Relaxed structures from a DFT study of the aqueous half-reaction [RuO2F2(OH)]⁻ + H2O + 2 H⁺ + 2 e⁻ ⇌ [RuF2(OH)3(H2O)]⁻

They can include metastable forms and fragments. Learned potentials proposed many of the starting structures.

A dissolved species (2 F, 1 H, 3 O and 1 Ru atoms, charge -1, triplet), relaxed in B3LYP-D4 in a continuum of water:
7
pbc="F F F"
Ru 0.187 -0.061 0.329
F 0.804 -1.139 -1.194
F -0.632 1.137 1.641
O -0.125 -1.451 1.276
O -1.049 0.668 -0.882
O 1.749 0.587 0.591
H -0.933 0.258 -1.761

A dissolved species (2 F, 3 H, 4 O and 1 Ru atoms, charge -1, triplet), relaxed in B3LYP-D4 in a continuum of water:
10
pbc="F F F"
Ru -0.744 -0.004 0.247
F -0.337 0.833 -1.484
F -1.681 -1.414 -0.808
O 0.429 1.338 1.065
O -0.455 -1.08 1.551
O 1.183 -1.037 -0.559
O -2.204 0.805 0.591
H 0.368 2.155 0.542
H 1.877 -1.112 0.118
H 1.564 -0.484 -1.262

A dissolved species (2 F, 3 H, 4 O and 1 Ru atoms, charge -1, triplet), relaxed in B3LYP-D4 in a continuum of water:
10
pbc="F F F"
Ru -0.168 -0.672 -0.525
F 1.593 -0.297 -1.322
F -1.928 -0.734 0.342
O 0.572 0.688 1.371
O 0.518 -1.815 0.58
O -0.695 -1.582 -1.868
O -0.593 1.156 -0.96
H 0.51 0.192 2.204
H -0.008 1.459 1.484
H 0.199 1.606 -1.305

A dissolved species (2 F, 3 H, 4 O and 1 Ru atoms, charge -1, triplet), relaxed in B3LYP-D4 in a continuum of water:
10
pbc="F F F"
Ru 0.432 0.562 0.545
F -0.983 0.732 1.893
F 1.727 0.102 -0.866
O -0.112 1.952 -0.331
O -1.337 -0.286 -0.952
O 0.318 -1.334 0.864
O 1.641 1.124 1.608
H 0.863 -1.813 0.215
H -1.338 0.183 -1.802
H -1.21 -1.223 -1.175

A dissolved species (2 F, 3 H, 4 O and 1 Ru atoms, charge -1, triplet), relaxed in B3LYP-D4 in a continuum of water:
10
pbc="F F F"
Ru 0.245 0.435 -0.616
F 0.182 -0.737 -2.232
F -1.715 0.413 -0.697
O 1.781 -0.17 -0.149
O -0.446 -1.495 0.501
O -0.009 1.401 1.075
O 0.546 1.824 -1.557
H -1.39 -1.407 0.715
H 0.004 -1.613 1.354
H 0.802 1.351 1.606

A dissolved species (2 F, 1 H, 3 O and 1 Ru atoms, charge -1, singlet), relaxed in B3LYP-D4 in a continuum of water:
7
pbc="F F F"
Ru -0.227 0.004 0.364
F -0.361 -1.772 -0.49
F -0.018 1.817 1.116
O -1.863 0.284 0.091
O 0.625 -0.653 1.656
O 0.874 0.54 -1.065
H 0.97 -0.22 -1.671

A dissolved species with 12 outer waters (2 F, 25 H, 15 O and 1 Ru atoms, charge -1, triplet), relaxed in B3LYP-D4 in a continuum of water:
43
pbc="F F F"
Ru -1.05 -0.163 0.549
F 0.481 -0.114 1.812
F -2.433 -0.083 -0.855
O -2.183 0.172 1.784
O -0.17 1.201 -0.369
O -0.814 -1.834 0.28
H -0.366 1.155 -1.356
O -3.371 3.064 -4.018
H -3.987 2.533 -4.547
H -2.477 2.867 -4.394
O -0.853 2.456 -4.941
H -0.237 3.193 -4.813
H -0.61 1.794 -4.249
O 1.642 -2.116 5.723
H 1.609 -2.191 4.733
H 2.463 -1.636 5.912
O 2.627 -0.63 0.038
H 2.845 0.315 -0.127
H 1.891 -0.564 0.677
O -0.481 0.626 -2.94
H -1.315 0.136 -2.848
H 0.236 -0.06 -2.85
O -3.497 2.411 -1.336
H -3.096 1.528 -1.203
H -3.424 2.596 -2.303
O 1.465 -2.402 3.03
H 1.044 -1.619 2.623
H 2.354 -2.449 2.606
O 1.438 -1.209 -2.428
H 2.168 -1.288 -3.06
H 1.868 -1.022 -1.558
O 2.471 2.123 -0.274
H 2.645 2.508 -1.146
H 1.515 1.892 -0.287
O -6.136 2.367 -0.595
H -6.57 1.706 -1.154
H -5.189 2.357 -0.885
O 1.538 -4.603 6.912
H 1.613 -3.723 6.468
H 2.167 -5.169 6.441
O 3.926 -2.412 1.689
H 4.624 -1.986 2.21
H 3.626 -1.721 1.051

A dissolved species with 12 outer waters (2 F, 25 H, 15 O and 1 Ru atoms, charge -1, triplet), relaxed in B3LYP-D4 in a continuum of water:
43
pbc="F F F"
Ru 0.62 -1.878 -1.396
F 2.263 -1.141 -2.183
F -1.094 -2.445 -0.556
O 1.491 -2.66 -0.15
O 0.036 -0.123 -1.306
O 0.329 -2.875 -2.762
H -0.89 0.053 -0.92
O -1.345 -0.985 1.79
H -1.177 -1.701 1.145
H -1.759 -0.298 1.221
O -2.654 3.159 -0.793
H -2.663 3.38 -1.737
H -1.798 3.526 -0.449
O 3.297 -1.268 2.132
H 3.991 -1.002 2.754
H 3.656 -1.038 1.235
O 1.048 0.303 2.478
H 1.817 -0.309 2.379
H 0.246 -0.226 2.262
O 3.953 2.169 -0.241
H 2.985 2.104 -0.036
H 4.352 2.568 0.547
O 1.295 1.823 0.258
H 1.214 1.318 1.112
H 0.95 1.19 -0.409
O -3.059 -1.848 3.78
H -2.592 -1.679 4.612
H -2.44 -1.535 3.078
O -2.291 0.525 -0.318
H -2.927 -0.036 -0.812
H -2.483 1.475 -0.537
O -0.281 4.044 0.209
H 0.298 3.24 0.266
H -0.381 4.348 1.124
O -2.048 -1.686 -4.226
H -2.6 -1.642 -3.415
H -1.213 -2.069 -3.909
O 4.236 -0.587 -0.347
H 3.553 -0.821 -1.01
H 4.22 0.399 -0.319
O -3.37 -1.596 -1.731
H -2.627 -2.052 -1.277
H -4.159 -2.127 -1.545

A dissolved species with 12 outer waters (2 F, 25 H, 15 O and 1 Ru atoms, charge -1, singlet), relaxed in B3LYP-D4 in a continuum of water:
43
pbc="F F F"
Ru -1.758 0.736 0.092
F -1.515 -0.796 -1.168
F -1.944 2.285 1.321
O -3.176 1.159 -0.703
O -1.404 -0.273 1.386
O -0.242 1.599 -0.595
H 0.226 1.027 -1.274
O 1.768 4.507 1.622
H 1.278 4.479 0.761
H 2.675 4.246 1.402
O 5.05 -0.835 -0.718
H 5.065 -0.284 -1.514
H 4.092 -0.922 -0.493
O 1.534 -3.679 0.161
H 0.553 -3.613 0.017
H 1.863 -4.218 -0.573
O 2.385 -1.086 -0.087
H 2.137 -0.625 0.752
H 2.1 -2.028 0.025
O 1.772 0.093 2.312
H 1.277 0.941 2.464
H 2.566 0.164 2.862
O 1.036 -0.106 -2.219
H 0.255 -0.683 -2.276
H 1.562 -0.489 -1.467
O 0.407 2.406 2.81
H 0.917 3.158 2.424
H -0.432 2.395 2.308
O -2.628 -4.492 -2.166
H -2.078 -4.814 -2.896
H -2.957 -3.609 -2.463
O 0.215 4.297 -0.618
H 0.028 3.328 -0.643
H 0.645 4.493 -1.463
O -3.605 1.867 3.471
H -3.028 1.889 4.249
H -3.001 2.012 2.715
O -1.141 -3.333 -0.113
H -1.247 -2.403 -0.393
H -1.612 -3.842 -0.813
O -3.472 -1.919 -2.701
H -3.368 -1.606 -3.612
H -2.801 -1.424 -2.184

A dissolved species with 12 outer waters (2 F, 25 H, 15 O and 1 Ru atoms, charge -1, singlet), relaxed in B3LYP-D4 in a continuum of water:
43
pbc="F F F"
Ru -2.139 0.876 -1.028
F -2.55 -0.98 -0.486
F -1.677 2.709 -1.625
O -3.695 1.049 -1.628
O -1.407 1.17 0.468
O -0.913 0.256 -2.292
H -0.739 -0.739 -2.236
O 1.544 0.576 0.511
H 1.585 -0.332 0.921
H 0.597 0.729 0.348
O 1.829 2.163 2.734
H 1.819 1.645 1.89
H 1.95 3.086 2.462
O 2.481 -1.845 -2.979
H 2.679 -0.962 -2.566
H 3.08 -2.469 -2.543
O -0.159 -2.27 -2.314
H -0.134 -2.724 -1.439
H 0.792 -2.159 -2.563
O 0.96 1.807 -3.552
H 0.777 2.738 -3.359
H 0.227 1.309 -3.118
O 0.029 -3.506 0.164
H -0.759 -3.27 0.725
H 0.098 -4.472 0.19
O 1.632 -1.833 1.727
H 1.182 -2.488 1.147
H 0.977 -1.662 2.442
O -0.415 -1.235 3.519
H -0.455 -1.511 4.447
H -0.556 -0.251 3.516
O -0.775 1.442 3.301
H 0.143 1.779 3.16
H -1.171 1.464 2.411
O -3.265 4.634 -0.555
H -2.658 3.965 -0.939
H -2.698 5.392 -0.349
O 2.874 0.629 -1.918
H 2.418 0.614 -1.044
H 2.262 1.131 -2.505
O -2.006 -2.539 1.646
H -2.251 -1.871 0.97
H -1.508 -2.046 2.338

A dissolved species with 12 outer waters (2 F, 27 H, 16 O and 1 Ru atoms, charge -1, triplet), relaxed in B3LYP-D4 in a continuum of water:
46
pbc="F F F"
Ru -0.389 -1.379 0.73
F 1.581 -1.468 0.993
F -2.335 -1.14 0.389
O -0.664 -1.674 2.387
O -0.2 0.536 0.696
O -0.416 -2.94 -0.013
H -0.783 1.066 0.101
O 0.026 -0.923 -1.546
H -0.754 -1.14 -2.126
H 0.285 0 -1.792
O 2.866 -0.144 2.998
H 3.808 -0.358 2.92
H 2.422 -0.716 2.336
O 2.126 -2.253 -2.778
H 1.332 -1.833 -2.37
H 2.175 -1.877 -3.67
O -1.439 2.236 -1.102
H -1.507 3.162 -0.825
H -0.616 2.166 -1.646
O 0.849 1.567 -2.364
H 1.73 1.677 -1.903
H 1.026 1.643 -3.314
O -3.905 -2.67 1.972
H -3.372 -2.118 1.36
H -4.824 -2.533 1.697
O -2.119 -1.389 -3.11
H -1.975 -1.078 -4.016
H -2.69 -0.701 -2.682
O 1.921 1.996 1.483
H 1.126 1.48 1.189
H 2.377 1.372 2.094
O 3.619 -1.008 -0.786
H 3.239 -1.442 -1.583
H 2.935 -1.172 -0.104
O -3.458 0.406 -1.551
H -3.191 -0.153 -0.792
H -2.826 1.158 -1.493
O 3.14 1.711 -0.988
H 3.382 0.753 -0.96
H 2.779 1.886 -0.086
O 1.033 4.322 2.645
H 1.374 3.491 2.232
H 1.499 5.035 2.184
O -3.373 -1.741 4.538
H -4.212 -1.749 5.022
H -3.603 -2.067 3.636

A dissolved species with 12 outer waters (2 F, 27 H, 16 O and 1 Ru atoms, charge -1, triplet), relaxed in B3LYP-D4 in a continuum of water:
46
pbc="F F F"
Ru 1.053 -0.094 1.836
F 2.815 -0.98 1.745
F -0.63 0.926 1.785
O 1.079 -0.061 3.539
O 1.933 1.559 1.405
O 0.239 -1.595 1.451
H 2.807 1.429 0.961
O 1.111 -0.097 -0.451
H 0.385 -0.586 -0.918
H 1.204 0.766 -0.922
O -2.323 1.792 -0.094
H -1.637 1.433 0.513
H -1.986 1.607 -1.008
O 0.695 -3.523 -2.557
H 0.994 -3.655 -1.622
H 0.212 -4.331 -2.785
O 1.18 2.239 -1.908
H 1.156 2.95 -1.21
H 1.939 2.436 -2.476
O -1.329 1.256 -2.587
H -1.177 0.292 -2.454
H -0.44 1.656 -2.466
O -2.291 -2.18 0.315
H -2.96 -1.47 0.467
H -1.521 -1.943 0.868
O 1.051 3.88 0.218
H 0.095 4.073 0.363
H 1.262 3.093 0.772
O 1.427 -3.713 0.078
H 1.011 -2.953 0.541
H 2.379 -3.59 0.214
O -0.853 -1.364 -1.864
H -0.37 -2.152 -2.211
H -1.449 -1.703 -1.15
O -4.14 -0.138 0.594
H -4.834 -0.219 -0.077
H -3.568 0.612 0.288
O -1.67 4.388 0.494
H -1.975 4.986 -0.205
H -1.999 3.492 0.229
O -0.434 -3.183 3.687
H -0.189 -2.618 2.926
H -0.856 -3.955 3.283
O 4.35 0.734 0.31
H 4.25 0.587 -0.643
H 4.004 -0.082 0.727
